Relaxed point defects in Ca5Ge2As6 (Pbam)

Each is one defect in a periodic cell, named by the atoms that it adds and removes. Nearby atoms may have rearranged, and its site needn't be the most stable one. Unless it was free, the lattice is the bulk crystal's, which may come from another functional.

One interstitial Ge atom (As36Ca30Ge13, charge +2), relaxed in r2SCAN:
79
Lattice="-11.8098 0 0 0 0 -12.0887 0 -13.297 0" pbc="T T T"
As -4.345 -4.059 -12.051
Ca -7.372 -3.437 -12.062
As -9.8 -12.148 -10.071
Ge -2.619 -11.971 -10.088
As -5.017 -11.92 -10.076
Ge -0.068 -10.478 -10.073
As -10.777 -8.222 -10.058
Ge -8.3 -8.109 -10.066
As -3.868 -7.673 -10.073
As -8.008 -5.681 -10.074
Ge -3.33 -5.282 -10.077
As -0.873 -5.268 -10.077
Ge -9.408 -1.44 -10.066
As -7.006 -1.257 -10.069
As -1.995 -1.016 -10.076
Ca -4.425 -9.842 -8.052
Ca -5.884 -6.628 -8.057
As -4.344 -4.057 -8.102
Ca -7.37 -3.442 -8.086
Ca -7.4 -12.402 -7.978
As -1.554 -10.738 -8.023
As -7.379 -9.234 -8.017
Ca -1.561 -7.528 -8.033
Ca -10.28 -5.717 -8.008
Ca -1.462 -3.225 -8.048
As -10.301 -2.592 -8.028
Ca -4.351 -0.899 -8.04
Ca -0.022 -0.011 -7.998
Ca -10.156 -10.076 -7.738
As -0.957 -5.298 -6.051
As -6.827 -1.433 -6.051
As -9.785 -12.339 -6.006
Ge -2.592 -11.964 -5.957
As -5.014 -11.903 -6.034
Ge -8.397 -7.985 -6.01
As -10.854 -7.933 -6.011
As -3.901 -7.657 -6.043
As -7.896 -5.598 -6.047
Ge -3.395 -5.252 -6.049
Ge -9.251 -1.433 -6.025
As -2.049 -1.049 -6.027
Ca -7.443 -12.422 -4.026
As -1.591 -10.739 -4.038
Ca -10.381 -10.074 -4.025
Ca -4.471 -9.838 -4.026
As -7.464 -9.228 -4.023
Ca -1.565 -7.53 -4.028
Ca -5.895 -6.637 -4.029
Ca -10.271 -5.703 -4.032
As -4.359 -4.059 -4.03
Ca -7.347 -3.454 -4.024
Ca -1.463 -3.243 -4.03
As -10.259 -2.605 -4.028
Ca -4.39 -0.924 -4.031
Ca -0.027 -0.027 -4.031
As -9.786 -12.335 -2.052
Ge -2.593 -11.96 -2.113
As -5.017 -11.927 -2.036
Ge -8.4 -7.987 -2.034
As -10.857 -7.934 -2.039
As -3.898 -7.655 -2.012
As -7.898 -5.603 -2.006
As -0.953 -5.305 -2.017
Ge -3.392 -5.25 -2.014
Ge -9.259 -1.431 -2.025
As -6.835 -1.414 -2.004
As -2.049 -1.047 -2.036
Ca -10.166 -10.075 -0.305
Ca -7.405 -12.407 -0.072
As -1.55 -10.738 -0.067
Ca -10.289 -5.71 -0.058
Ca -0.026 -0.01 -0.063
Ca -4.425 -9.849 -0.015
As -7.384 -9.238 -0.032
Ca -1.564 -7.529 -0.022
Ca -5.884 -6.631 0.001
Ca -1.463 -3.225 -0.017
As -10.304 -2.589 -0.012
Ca -4.354 -0.9 -0.024

One interstitial Ge atom (As36Ca30Ge13, charge +1, atomic moments summing to 0.5 μB), loosely relaxed in r2SCAN:
79
Lattice="-11.8098 0 0 0 0 -12.0887 0 -13.297 0" pbc="T T T"
As -4.347 -4.058 -12.075
Ca -7.357 -3.444 -12.065
As -9.948 -12.154 -10.074
As -4.996 -11.891 -10.08
Ge -2.591 -11.944 -10.084
Ge -0.167 -10.145 -10.072
Ge -8.288 -8.098 -10.068
As -10.771 -7.97 -10.061
As -3.887 -7.664 -10.073
As -7.953 -5.671 -10.071
Ge -3.359 -5.267 -10.076
As -0.909 -5.272 -10.077
Ge -9.314 -1.399 -10.068
As -6.872 -1.334 -10.07
As -2.019 -1.019 -10.076
Ca -5.882 -6.637 -8.054
As -4.349 -4.058 -8.077
Ca -7.357 -3.449 -8.083
Ca -4.366 -0.902 -8.058
Ca -7.434 -12.434 -8.031
As -1.562 -10.699 -8.032
Ca -4.431 -9.845 -8.048
As -7.38 -9.255 -8.018
Ca -1.565 -7.526 -8.05
Ca -10.267 -5.702 -8.003
Ca -1.454 -3.225 -8.05
As -10.272 -2.6 -8.035
Ca -0.023 -0.004 -8.031
Ca -10.168 -10.092 -7.818
As -9.788 -12.342 -6.016
Ge -2.589 -11.98 -5.962
As -5.014 -11.907 -6.038
As -10.853 -7.967 -6.02
Ge -8.4 -8.011 -6.018
As -3.896 -7.668 -6.037
As -7.894 -5.622 -6.041
Ge -3.392 -5.261 -6.046
As -0.955 -5.302 -6.047
Ge -9.261 -1.446 -6.031
As -6.834 -1.44 -6.046
As -2.05 -1.065 -6.028
Ca -7.456 -12.437 -4.029
As -1.591 -10.76 -4.038
Ca -10.379 -10.094 -4.025
Ca -4.468 -9.859 -4.025
As -7.463 -9.245 -4.024
Ca -1.555 -7.545 -4.027
Ca -5.896 -6.655 -4.028
Ca -10.271 -5.733 -4.031
As -4.362 -4.071 -4.029
Ca -7.354 -3.462 -4.022
Ca -1.465 -3.252 -4.029
As -10.263 -2.617 -4.029
Ca -4.391 -0.928 -4.031
Ca -0.024 -0.04 -4.031
Ge -2.585 -11.979 -2.11
As -9.792 -12.338 -2.045
As -5.012 -11.943 -2.034
As -10.852 -7.967 -2.03
Ge -8.4 -8.013 -2.028
As -3.889 -7.665 -2.018
As -7.897 -5.625 -2.01
Ge -3.387 -5.26 -2.016
As -0.949 -5.309 -2.017
Ge -9.272 -1.444 -2.018
As -6.846 -1.414 -2.007
As -2.05 -1.066 -2.034
Ca -10.172 -10.092 -0.231
As -1.554 -10.701 -0.052
Ca -10.269 -5.701 -0.056
Ca -7.441 -12.434 -0.022
Ca -4.424 -9.853 -0.024
As -7.377 -9.259 -0.032
Ca -1.56 -7.529 0.001
Ca -5.881 -6.639 -0.001
Ca -1.451 -3.224 -0.012
As -10.273 -2.599 -0.006
Ca -4.366 -0.905 -0.005
Ca -0.024 -0.004 -0.034

As in place of one Ca atom (As37Ca29Ge12, charge +1), relaxed in r2SCAN:
78
Lattice="-11.8098 0 0 0 0 -12.0887 0 -13.297 0" pbc="T T T"
Ca -11.709 -13.195 -12.087
Ca -4.497 -9.799 -12.087
Ca -1.577 -7.449 -12.083
As -10.228 -2.58 -12.087
As -10.938 -8.321 -10.271
As -4.872 -11.89 -10.099
Ge -8.471 -8.085 -10.101
As -3.901 -7.65 -10.076
As -8.043 -5.674 -10.07
Ge -3.335 -5.267 -10.066
As -0.877 -5.236 -10.055
As -6.804 -1.369 -10.084
As -1.961 -0.991 -10.08
As -9.767 -12.319 -10.036
Ge -2.449 -11.901 -10.018
Ge -9.252 -1.402 -10.049
Ca -7.432 -12.431 -8.052
Ca -4.444 -9.846 -8.058
As -7.477 -9.245 -8.073
Ca -1.573 -7.542 -8.05
Ca -5.926 -6.647 -8.072
As -4.342 -4.056 -8.08
Ca -7.344 -3.442 -8.082
Ca -4.349 -0.884 -8.069
As -1.523 -10.694 -8.017
Ca -10.336 -10.149 -8.027
Ca -10.292 -5.661 -7.985
Ca -1.45 -3.186 -8.047
As -10.242 -2.615 -8.039
Ca -11.78 -0.019 -8.05
As -9.754 -12.321 -6.047
As -4.975 -11.889 -6.045
Ge -2.54 -11.912 -6.046
As -10.859 -8.005 -6.045
Ge -8.415 -8.028 -6.041
As -3.917 -7.652 -6.043
As -7.904 -5.62 -6.045
As -0.965 -5.277 -6.045
Ge -3.399 -5.249 -6.045
Ge -9.243 -1.426 -6.044
As -6.811 -1.432 -6.046
As -2.025 -1.009 -6.044
As -1.524 -10.693 -4.08
Ca -10.337 -10.153 -4.071
Ca -10.304 -5.655 -4.114
Ca -7.433 -12.432 -4.037
Ca -4.444 -9.847 -4.025
As -7.476 -9.247 -4.019
Ca -1.574 -7.537 -4.032
Ca -5.926 -6.647 -4.017
As -4.342 -4.055 -4.006
Ca -7.345 -3.442 -4.012
Ca -1.451 -3.182 -4.041
As -10.242 -2.61 -4.046
Ca -4.351 -0.88 -4.017
Ca -11.781 -0.017 -4.041
As -9.771 -12.31 -2.052
Ge -2.451 -11.897 -2.072
As -4.879 -11.891 -1.988
Ge -8.471 -8.087 -1.987
As -3.897 -7.652 -2.01
As -8.045 -5.674 -2.028
Ge -3.334 -5.269 -2.025
As -0.875 -5.233 -2.035
Ge -9.254 -1.396 -2.036
As -6.808 -1.374 -2.01
As -1.961 -0.986 -2.008
As -10.934 -8.341 -1.822
Ca -7.557 -12.363 -0.002
As -1.529 -10.579 -0.001
As -10.784 -10.073 0
As -7.527 -9.262 0.001
Ca -5.958 -6.642 -0.002
Ca -10.314 -5.746 -0.009
As -4.298 -4.082 -0.001
Ca -7.358 -3.428 -0.003
Ca -1.4 -3.161 0
Ca -4.344 -0.86 0.001

As in place of one Ca atom (As37Ca29Ge12, charge -1), loosely relaxed in r2SCAN:
78
Lattice="-11.8098 0 0 0 0 -12.0887 0 -13.297 0" pbc="T T T"
As -10.68 -9.879 -12.062
As -7.425 -9.203 -12.081
As -10.861 -8.252 -10.239
As -5.045 -11.892 -10.072
Ge -8.388 -8.05 -10.083
As -3.884 -7.649 -10.079
As -7.972 -5.618 -10.067
Ge -3.329 -5.262 -10.077
As -0.876 -5.247 -10.077
As -6.814 -1.399 -10.085
As -2.022 -0.993 -10.078
As -9.765 -12.331 -10.039
Ge -2.573 -11.873 -10.047
Ge -9.251 -1.409 -10.05
Ca -7.426 -12.428 -8.073
Ca -4.465 -9.858 -8.066
Ca -1.561 -7.551 -8.054
Ca -5.913 -6.638 -8.07
As -4.344 -4.049 -8.08
Ca -7.35 -3.432 -8.079
Ca -1.457 -3.187 -8.062
Ca -4.35 -0.866 -8.084
Ca -0.006 -0.016 -8.075
As -1.564 -10.712 -8.039
Ca -10.341 -10.153 -8.046
As -7.461 -9.229 -8.025
Ca -10.27 -5.684 -8.009
As -10.256 -2.621 -8.035
As -4.953 -11.911 -6.064
Ge -2.516 -11.894 -6.057
As -3.908 -7.646 -6.053
As -0.959 -5.282 -6.052
Ge -3.393 -5.241 -6.051
As -9.795 -12.315 -6.049
As -10.845 -8.019 -6.035
Ge -8.393 -8.034 -6.04
As -7.909 -5.612 -6.048
Ge -9.273 -1.42 -6.044
As -6.837 -1.407 -6.049
As -2.024 -1.016 -6.05
As -1.576 -10.715 -4.054
Ca -4.468 -9.862 -4.057
As -7.455 -9.25 -4.055
Ca -10.285 -5.673 -4.092
Ca -7.438 -12.433 -4.038
Ca -10.347 -10.157 -4.04
Ca -1.567 -7.555 -4.035
Ca -5.919 -6.647 -4.028
As -4.345 -4.051 -4.02
Ca -7.351 -3.435 -4.024
Ca -1.459 -3.183 -4.037
As -10.257 -2.614 -4.049
Ca -4.353 -0.862 -4.018
Ca -0.013 -0.012 -4.019
As -9.773 -12.324 -2.054
As -5.059 -11.878 -2.051
Ge -2.588 -11.872 -2.049
Ge -8.39 -8.061 -2
As -3.882 -7.655 -2.022
As -7.982 -5.622 -2.034
Ge -3.325 -5.269 -2.033
As -0.869 -5.253 -2.03
Ge -9.253 -1.401 -2.038
As -6.817 -1.406 -2.015
As -2.03 -0.995 -2.024
As -10.862 -8.286 -1.822
Ca -11.716 -13.153 0
Ca -7.544 -12.292 -0.012
As -1.498 -10.708 -0.002
Ca -4.438 -9.867 -0.011
Ca -1.527 -7.536 0.001
Ca -5.904 -6.627 -0.01
Ca -10.271 -5.746 -0.008
As -4.289 -4.066 -0.012
Ca -7.362 -3.43 -0.008
Ca -1.412 -3.13 -0.008
As -10.241 -2.578 0
Ca -4.377 -0.821 -0.012

As in place of one Ca atom (As37Ca29Ge12, charge -3), loosely relaxed in r2SCAN:
78
Lattice="-11.8098 0 0 0 0 -12.0887 0 -13.297 0" pbc="T T T"
As -7.387 -9.226 -12.062
As -4.347 -4.031 -12.067
Ca -7.345 -3.44 -12.082
As -1.292 -10.647 -11.929
As -10.748 -10.014 -11.367
As -9.876 -12.154 -10.153
As -4.926 -11.859 -10.119
Ge -8.305 -8.023 -10.08
As -10.762 -7.909 -10.103
As -3.854 -7.65 -10.088
As -7.879 -5.605 -10.058
As -0.906 -5.267 -10.089
Ge -3.354 -5.241 -10.077
As -6.773 -1.406 -10.085
As -1.996 -1.015 -10.098
Ge -2.461 -11.87 -10.05
Ge -9.269 -1.411 -10.007
Ca -7.472 -12.435 -8.127
Ca -10.355 -10.084 -8.116
Ca -4.425 -9.859 -8.087
As -7.426 -9.26 -8.05
Ca -1.543 -7.54 -8.054
Ca -5.883 -6.653 -8.064
As -4.35 -4.051 -8.056
Ca -7.345 -3.441 -8.066
Ca -1.436 -3.216 -8.057
Ca -4.352 -0.876 -8.119
Ca -11.756 -0.046 -8.113
As -1.526 -10.715 -8.049
Ca -10.222 -5.746 -7.994
As -10.266 -2.738 -7.939
As -9.815 -12.312 -6.069
As -4.964 -11.914 -6.103
Ge -2.514 -11.895 -6.071
As -10.849 -8.06 -6.055
As -3.906 -7.683 -6.05
As -0.972 -5.3 -6.057
As -2.027 -1.021 -6.078
Ge -8.409 -8.082 -6.031
As -7.882 -5.671 -6.047
Ge -3.401 -5.273 -6.045
Ge -9.306 -1.445 -6.034
As -6.865 -1.407 -6.047
Ca -4.488 -9.886 -4.064
Ca -10.249 -5.75 -4.081
As -4.385 -4.064 -4.051
Ca -7.505 -12.453 -4.038
As -1.621 -10.755 -4.046
As -7.489 -9.275 -4.013
Ca -1.521 -7.578 -4.035
Ca -5.912 -6.685 -4.014
Ca -7.372 -3.475 -4.041
Ca -1.485 -3.227 -4.047
As -10.273 -2.641 -4.041
Ca -4.388 -0.852 -4.03
Ca -0.04 -0.026 -4.032
Ca -10.416 -10.076 -3.913
As -9.815 -12.366 -2.057
As -5.205 -11.853 -2.095
As -0.921 -5.323 -2.056
As -2.091 -1.069 -2.059
Ge -2.664 -11.894 -1.998
Ge -8.479 -8.085 -1.956
As -10.915 -7.806 -2.026
As -3.859 -7.653 -2.038
As -7.885 -5.67 -2.024
Ge -3.365 -5.236 -2.017
As -6.831 -1.481 -2.035
Ge -9.267 -1.442 -2.048
Ca -11.782 -13.256 -0.052
Ca -7.556 -12.32 -0.059
Ca -4.354 -9.874 -0.076
Ca -10.216 -5.665 -0.062
Ca -1.436 -3.197 -0.052
Ca -1.442 -7.561 -0.013
Ca -5.869 -6.647 -0.018
As -10.234 -2.604 -0.018
Ca -4.391 -0.829 -0.026

As in place of one Ca atom (As37Ca29Ge12, charge -2, atomic moments summing to 0.5 μB), loosely relaxed in r2SCAN:
78
Lattice="-11.8098 0 0 0 0 -12.0887 0 -13.297 0" pbc="T T T"
As -7.44 -9.237 -12.072
As -4.349 -4.037 -12.063
Ca -4.385 -0.853 -12.083
As -1.379 -10.643 -11.94
As -10.732 -10.085 -11.508
As -9.891 -12.167 -10.169
As -10.828 -7.997 -10.169
As -4.922 -11.874 -10.096
Ge -8.354 -8.044 -10.092
As -3.868 -7.649 -10.08
As -7.928 -5.63 -10.068
As -0.905 -5.265 -10.08
Ge -3.356 -5.244 -10.071
As -6.784 -1.408 -10.078
As -1.988 -1.021 -10.087
Ge -2.473 -11.894 -10.022
Ge -9.277 -1.42 -10.002
Ca -7.476 -12.441 -8.115
Ca -10.36 -10.097 -8.124
Ca -4.434 -9.857 -8.068
As -7.442 -9.263 -8.068
Ca -1.554 -7.544 -8.054
Ca -5.898 -6.657 -8.064
As -4.355 -4.058 -8.055
Ca -7.352 -3.45 -8.064
Ca -1.438 -3.22 -8.051
Ca -4.362 -0.891 -8.099
Ca -11.751 -0.052 -8.102
As -1.531 -10.723 -8.031
Ca -10.237 -5.745 -8.007
As -10.268 -2.74 -7.925
As -9.794 -12.311 -6.073
As -4.966 -11.914 -6.073
Ge -2.52 -11.908 -6.057
As -10.846 -8.053 -6.077
As -0.974 -5.297 -6.057
As -2.022 -1.019 -6.067
Ge -8.407 -8.076 -6.041
As -3.911 -7.685 -6.044
As -7.886 -5.667 -6.048
Ge -3.402 -5.276 -6.041
Ge -9.292 -1.448 -6.035
As -6.852 -1.406 -6.048
Ca -7.491 -12.429 -4.05
As -1.568 -10.722 -4.069
Ca -10.247 -5.738 -4.095
Ca -1.468 -3.22 -4.05
Ca -4.465 -9.88 -4.038
As -7.48 -9.263 -4.012
Ca -1.525 -7.554 -4.039
Ca -5.913 -6.676 -4.013
As -4.377 -4.063 -4.041
Ca -7.361 -3.456 -4.027
As -10.263 -2.632 -4.044
Ca -4.374 -0.877 -4.031
Ca 0 -0.019 -4.047
Ca -10.394 -10.056 -3.933
As -0.934 -5.303 -2.056
Ge -9.28 -1.424 -2.051
As -9.813 -12.338 -2.047
As -5.012 -11.911 -2.027
Ge -2.529 -11.902 -2.048
Ge -8.492 -8.065 -1.972
As -10.923 -7.799 -2.05
As -3.869 -7.658 -2.026
As -7.892 -5.654 -2.023
Ge -3.373 -5.238 -2.011
As -6.834 -1.381 -2.038
As -2.037 -1.041 -2.039
Ca -10.238 -5.669 -0.072
Ca -11.775 -13.261 -0.043
Ca -7.573 -12.345 -0.029
Ca -4.414 -9.841 -0.024
Ca -1.472 -7.53 -0.026
Ca -5.896 -6.642 -0.012
Ca -7.343 -3.414 -0.011
Ca -1.427 -3.204 -0.036
As -10.232 -2.596 -0.018

As in place of one Ge atom (As37Ca30Ge11, charge +1), relaxed in r2SCAN:
78
Lattice="-11.8098 0 0 0 0 -12.0887 0 -13.297 0" pbc="T T T"
Ca -4.457 -9.858 -12.079
As -7.463 -9.232 -12.082
Ca -1.547 -7.532 -12.079
As -4.354 -4.057 -12.085
Ca -1.47 -3.215 -12.085
As -9.796 -12.321 -10.077
As -4.987 -12.02 -10.074
Ge -2.528 -11.925 -10.079
As -10.874 -8.09 -10.074
Ge -8.443 -8.039 -10.074
As -3.894 -7.666 -10.072
As -7.936 -5.624 -10.077
Ge -3.374 -5.261 -10.076
As -0.937 -5.262 -10.071
As -9.311 -1.421 -10.073
As -6.869 -1.233 -10.076
As -2.012 -1.018 -10.076
As -1.561 -10.708 -8.069
Ca -4.456 -9.857 -8.066
As -7.466 -9.231 -8.064
Ca -1.547 -7.53 -8.053
Ca -5.907 -6.646 -8.06
Ca -10.271 -5.796 -8.072
As -4.356 -4.055 -8.068
Ca -7.352 -3.443 -8.064
Ca -1.475 -3.209 -8.064
Ca -7.421 -12.367 -8.01
Ca -10.368 -10.092 -8.026
As -10.284 -2.614 -8.015
Ca -4.328 -0.896 -8.007
Ca -0.025 0 -8.04
As -7.923 -5.629 -6.053
As -0.931 -5.258 -6.05
As -9.79 -12.286 -6.047
As -4.962 -11.895 -6.036
Ge -2.531 -11.9 -6.042
As -10.874 -8.028 -6.04
Ge -8.437 -8.033 -6.042
As -3.888 -7.653 -6.047
Ge -3.375 -5.25 -6.048
Ge -9.263 -1.377 -6.028
As -6.84 -1.395 -6.049
As -2.013 -1.01 -6.035
Ca 0.001 -13.292 -4.031
Ca -7.426 -12.397 -4.033
As -1.547 -10.701 -4.034
Ca -10.353 -10.088 -4.031
Ca -4.441 -9.83 -4.029
As -7.456 -9.231 -4.03
Ca -1.537 -7.529 -4.023
Ca -5.903 -6.642 -4.031
Ca -10.267 -5.763 -4.04
As -4.348 -4.05 -4.032
Ca -7.358 -3.457 -4.035
Ca -1.452 -3.206 -4.028
As -10.257 -2.592 -4.023
Ca -4.356 -0.881 -4.032
As -9.787 -12.285 -2.016
As -4.962 -11.893 -2.026
Ge -2.531 -11.898 -2.023
As -10.869 -8.027 -2.022
Ge -8.432 -8.035 -2.015
As -3.89 -7.655 -2.008
As -7.922 -5.628 -2.014
Ge -3.375 -5.253 -2.018
As -0.933 -5.268 -2.011
Ge -9.257 -1.376 -2.026
As -6.834 -1.397 -2.019
As -2.013 -1.009 -2.022
Ca -7.417 -12.364 -0.052
Ca -4.33 -0.9 -0.056
As -1.559 -10.707 -0.002
Ca -10.365 -10.091 -0.034
Ca -5.907 -6.647 -0.001
Ca -10.271 -5.798 -0.007
Ca -7.35 -3.443 -0.001
As -10.277 -2.612 -0.032
Ca -0.025 -0.001 -0.022

Ca in place of one As atom (As35Ca31Ge12, charge +1), loosely relaxed in r2SCAN:
78
Lattice="-11.8098 0 0 0 0 -12.0887 0 -13.297 0" pbc="T T T"
Ca -11.667 -13.271 -12.064
Ca -7.429 -12.39 -12.052
As -1.497 -10.709 -12.054
Ca -4.433 -9.836 -12.076
As -7.48 -9.189 -12.084
Ca -1.606 -7.55 -12.056
Ca -5.965 -6.632 -12.06
Ca -10.337 -10.125 -12.042
As -4.452 -4.061 -12.042
Ca -7.361 -3.359 -12.043
Ca -4.408 -0.818 -12.046
Ca -10.297 -6.179 -11.89
Ca -1.767 -3.179 -11.935
Ge -9.374 -1.548 -10.235
As -9.737 -12.324 -10.075
As -4.953 -11.864 -10.052
Ge -2.516 -11.876 -10.052
As -7.964 -5.643 -10.057
As -0.934 -5.243 -10.081
As -6.838 -1.366 -10.078
As -1.989 -0.974 -10.06
As -10.885 -8.166 -9.978
Ge -8.433 -8.072 -10.003
As -3.914 -7.665 -10.05
Ge -3.39 -5.282 -10.032
Ca -7.454 -12.464 -8.103
Ca -7.362 -3.423 -8.086
As -10.243 -2.602 -8.092
Ca -4.362 -0.876 -8.05
Ca -11.763 -0.014 -8.067
As -1.531 -10.702 -8.033
Ca -10.319 -10.177 -8.015
Ca -4.433 -9.849 -8.022
As -7.43 -9.253 -8.024
Ca -1.532 -7.545 -8.029
Ca -5.916 -6.645 -8.032
Ca -10.271 -5.744 -8.033
As -4.347 -4.059 -8.042
Ca -1.427 -3.19 -8.027
Ge -9.252 -1.416 -6.158
As -10.858 -8.039 -6.065
As -6.818 -1.394 -6.069
As -9.752 -12.314 -6.049
As -4.964 -11.885 -6.018
Ge -2.529 -11.886 -6.024
Ge -8.418 -8.025 -6.037
As -3.922 -7.66 -6.01
As -7.909 -5.621 -6.036
Ge -3.398 -5.27 -6.028
As -0.966 -5.295 -6.029
As -2.006 -0.98 -6.032
Ca -10.295 -5.837 -4.161
As -10.232 -2.561 -4.207
Ca -7.415 -12.412 -4.052
Ca -10.343 -10.079 -4.073
Ca -7.379 -3.397 -4.054
Ca -1.483 -3.179 -4.107
Ca -11.74 -13.286 -4.03
As -1.512 -10.71 -4.016
Ca -4.429 -9.836 -4.003
As -7.467 -9.162 -3.972
Ca -1.559 -7.54 -4.013
Ca -5.937 -6.606 -4.01
As -4.367 -4.028 -4.015
Ca -4.33 -0.854 -4.009
As -9.673 -12.092 -2.066
As -4.85 -11.902 -1.994
Ge -2.428 -11.912 -1.974
As -10.976 -8.129 -2.001
Ge -8.556 -7.999 -1.986
As -3.909 -7.599 -1.992
As -8.166 -5.494 -1.954
Ge -3.436 -5.201 -1.988
As -6.704 -1.403 -2.046
Ge -9.12 -1.133 -1.988
As -0.958 -5.17 -1.94
As -1.836 -1.073 -1.948
Ca -10.621 -3.369 -1.606

Ca in place of one As atom (As35Ca31Ge12, charge +3), loosely relaxed in r2SCAN:
78
Lattice="-11.8098 0 0 0 0 -12.0887 0 -13.297 0" pbc="T T T"
Ca -11.747 -13.29 -12.087
As -7.417 -9.241 -12.078
Ca -7.335 -3.46 -12.058
As -10.212 -2.562 -12.083
Ca -4.314 -0.885 -12.069
Ca -5.98 -6.674 -12.036
As -4.274 -4.111 -12.004
Ca -1.378 -3.199 -12.038
As -9.721 -12.248 -10.075
As -4.884 -11.9 -10.069
Ge -2.464 -11.862 -10.071
Ca -0.643 -8.852 -10.068
Ge -8.698 -8.213 -10.073
As -3.667 -7.76 -10.068
As -8.12 -5.772 -10.075
As -0.708 -5.565 -10.069
Ge -3.212 -5.372 -10.072
Ge -9.224 -1.375 -10.072
As -6.796 -1.381 -10.073
As -1.948 -0.972 -10.071
Ca -11.748 -13.288 -8.06
As -7.415 -9.242 -8.073
Ca -5.977 -6.672 -8.114
As -4.276 -4.11 -8.139
Ca -7.337 -3.459 -8.091
Ca -1.382 -3.194 -8.104
As -10.216 -2.564 -8.065
Ca -4.317 -0.881 -8.069
Ca -7.355 -12.437 -8.049
As -1.453 -10.646 -8.017
Ca -4.42 -9.849 -8.038
Ca -10.253 -5.631 -7.951
Ca -10.115 -10.257 -7.9
Ca -1.758 -7.285 -7.642
As -10.901 -8.082 -6.176
Ge -8.426 -8.017 -6.081
As -7.934 -5.61 -6.054
As -6.788 -1.411 -6.057
As -1.975 -0.964 -6.067
As -9.735 -12.338 -6.005
As -4.926 -11.898 -6.045
Ge -2.515 -11.891 -5.983
As -4.015 -7.59 -5.99
Ge -3.415 -5.176 -6.004
As -0.955 -5.111 -5.982
Ge -9.227 -1.43 -6.035
Ca -11.779 -13.278 -4.029
Ca -7.424 -12.413 -4.03
As -1.537 -10.646 -4.029
Ca -10.37 -10.083 -4.032
Ca -4.478 -9.817 -4.023
As -7.515 -9.212 -4.032
Ca -1.593 -7.457 -4.024
Ca -5.996 -6.604 -4.031
Ca -10.269 -5.76 -4.031
As -4.398 -3.987 -4.028
Ca -7.38 -3.428 -4.032
Ca -1.475 -3.077 -4.027
As -10.251 -2.597 -4.028
Ca -4.383 -0.875 -4.026
As -9.733 -12.335 -2.054
Ge -2.513 -11.891 -2.075
As -4.02 -7.591 -2.062
Ge -3.415 -5.178 -2.054
As -0.957 -5.115 -2.073
As -4.923 -11.905 -2.007
Ge -8.428 -8.018 -1.982
As -7.935 -5.611 -2.008
Ge -9.223 -1.426 -2.024
As -6.784 -1.414 -2.004
As -1.976 -0.964 -1.985
As -10.905 -8.085 -1.887
Ca -1.764 -7.29 -0.405
Ca -10.12 -10.256 -0.153
Ca -10.257 -5.633 -0.112
Ca -7.347 -12.434 -0.011
As -1.451 -10.647 -0.039
Ca -4.421 -9.852 -0.009

Ca in place of one As atom (As35Ca31Ge12, charge +2, atomic moments summing to 0.5 μB), loosely relaxed in r2SCAN:
78
Lattice="-11.8098 0 0 0 0 -12.0887 0 -13.297 0" pbc="T T T"
As -1.521 -10.713 -12.059
Ca -4.446 -9.841 -12.077
Ca -1.616 -7.556 -12.056
Ca -5.961 -6.642 -12.058
Ca -11.716 -13.261 -12.04
Ca -7.419 -12.379 -12.048
Ca -10.349 -10.119 -12.034
As -4.446 -4.069 -12.046
Ca -7.347 -3.401 -12.027
Ca -4.389 -0.822 -12.033
Ca -10.305 -6.189 -11.888
Ca -1.77 -3.185 -11.941
Ge -9.327 -1.494 -10.194
As -9.74 -12.313 -10.073
As -4.959 -11.872 -10.051
As -3.914 -7.668 -10.051
As -7.967 -5.642 -10.056
As -0.93 -5.243 -10.087
As -6.83 -1.372 -10.078
As -1.987 -0.983 -10.054
Ge -2.523 -11.885 -10.046
As -10.892 -8.167 -9.975
Ge -8.44 -8.074 -10.003
Ge -3.387 -5.288 -10.03
Ca -7.439 -12.43 -8.095
Ca -7.351 -3.44 -8.072
As -10.23 -2.593 -8.102
Ca -11.775 -0.008 -8.06
As -1.534 -10.701 -8.039
Ca -10.327 -10.159 -8.009
Ca -4.434 -9.846 -8.022
As -7.433 -9.248 -8.023
Ca -1.536 -7.547 -8.031
Ca -5.913 -6.648 -8.031
Ca -10.272 -5.751 -8.033
As -4.342 -4.058 -8.045
Ca -1.425 -3.199 -8.03
Ca -4.338 -0.877 -8.041
Ge -9.23 -1.384 -6.16
As -10.864 -8.038 -6.063
As -6.801 -1.378 -6.071
As -9.75 -12.297 -6.049
As -4.956 -11.892 -6.021
Ge -2.524 -11.882 -6.029
Ge -8.426 -8.028 -6.036
As -3.919 -7.657 -6.01
As -7.915 -5.624 -6.032
Ge -3.39 -5.27 -6.033
As -0.954 -5.296 -6.03
As -1.995 -0.983 -6.036
Ca -10.301 -5.849 -4.157
As -10.219 -2.529 -4.2
Ca -7.399 -12.379 -4.073
Ca -10.358 -10.071 -4.074
Ca -7.362 -3.409 -4.06
Ca -1.484 -3.187 -4.108
Ca -11.763 -13.273 -4.041
As -1.527 -10.71 -4.011
Ca -4.436 -9.837 -4.005
As -7.478 -9.16 -3.964
Ca -1.564 -7.542 -4.016
Ca -5.933 -6.61 -4.011
As -4.361 -4.03 -4.021
Ca -4.296 -0.862 -4.033
As -9.7 -12.122 -2.053
Ge -9.094 -1.128 -2.079
As -4.874 -11.931 -1.998
Ge -2.439 -11.925 -1.979
As -10.98 -8.143 -1.997
Ge -8.563 -7.998 -1.983
As -3.909 -7.603 -1.994
As -8.178 -5.486 -1.952
Ge -3.436 -5.207 -1.992
As -6.713 -1.382 -2.025
As -1.842 -1.078 -1.956
As -0.956 -5.173 -1.941
Ca -10.62 -3.389 -1.596
As -7.49 -9.188 0.001
